Relaxed structures from a DFT study of these cases:
- a (110) superlattice of perovskite SrTiO3 and BaZrO3; 1 and 1 cation planes in turn, stress-free
- perovskite BaZrO3; stress-free

They can include metastable forms, forms that only their symmetry keeps from distorting, and reference structures, such as a clean host or a free molecule. Many lattices were held, and may come from another functional. Learned potentials proposed many of the starting structures, and made any amorphous part.

A crystal, started in the perovskite structure (BaSrTiZrO6), loosely relaxed in PBEsol with the lattice free:
{"group": "Cmce", "cell": {"a": 11.394, "b": 11.384, "c": 8.21}, "sites": [["Ba", "8c", 0.25, 0.25, 0], ["O", "8d", 0.2288, 0, 0.5], ["O", "8f", 0, 0.2299, 0.4863], ["O", "16g", 0.1196, 0.1268, 0.2251], ["O", "16g", 0.1199, 0.129, 0.7631], ["Sr", "4a", 0, 0, 0], ["Sr", "4b", 0, 0, 0.5], ["Ti", "8f", 0, 0.2478, 0.2667], ["Zr", "8e", 0.25, 0.0004, 0.75]]}

A crystal, started in the perovskite structure (BaSrTiZrO6), relaxed in PBEsol with the lattice free:
{"group": "Fmm2", "cell": {"a": 11.36, "b": 11.382, "c": 8.258}, "sites": [["Ba", "8b", 0.25, 0.25, 0.0029], ["O", "8c", 0, 0.2283, 0.9965], ["O", "8d", 0.2282, 0, 0.984], ["O", "16e", 0.1278, 0.1197, 0.2604], ["O", "16e", 0.1284, 0.12, 0.7194], ["Sr", "4a", 0, 0, 0.0321], ["Sr", "4a", 0, 0, 0.5079], ["Ti", "8d", 0.2466, 0, 0.7676], ["Zr", "8c", 0, 0.2479, 0.7504]]}

A crystal, started in the perovskite structure (BaSrTiZrO6), relaxed in r2SCAN+rVV10 with the lattice free:
{"group": "Fmm2", "cell": {"a": 11.397, "b": 11.418, "c": 8.264}, "sites": [["Ba", "8b", 0.25, 0.25, 0.0022], ["O", "8c", 0, 0.2315, 0.9966], ["O", "8d", 0.2319, 0, 0.9847], ["O", "16e", 0.1276, 0.1194, 0.2584], ["O", "16e", 0.1281, 0.1197, 0.7244], ["Sr", "4a", 0, 0, 0.0238], ["Sr", "4a", 0, 0, 0.5064], ["Ti", "8d", 0.2473, 0, 0.7673], ["Zr", "8c", 0, 0.2485, 0.7497]]}

A crystal, started in the perovskite structure (BaSrTiZrO6), relaxed in LDA with the lattice free:
{"group": "Fmm2", "cell": {"a": 11.268, "b": 11.296, "c": 8.166}, "sites": [["Ba", "8b", 0.25, 0.25, 0.0022], ["O", "8c", 0, 0.2264, 0.9969], ["O", "8d", 0.2273, 0, 0.9855], ["O", "16e", 0.1277, 0.1195, 0.2618], ["O", "16e", 0.1286, 0.1198, 0.7181], ["Sr", "4a", 0, 0, 0.0328], ["Sr", "4a", 0, 0, 0.5066], ["Ti", "8d", 0.2466, 0, 0.7668], ["Zr", "8c", 0, 0.2477, 0.7503]]}
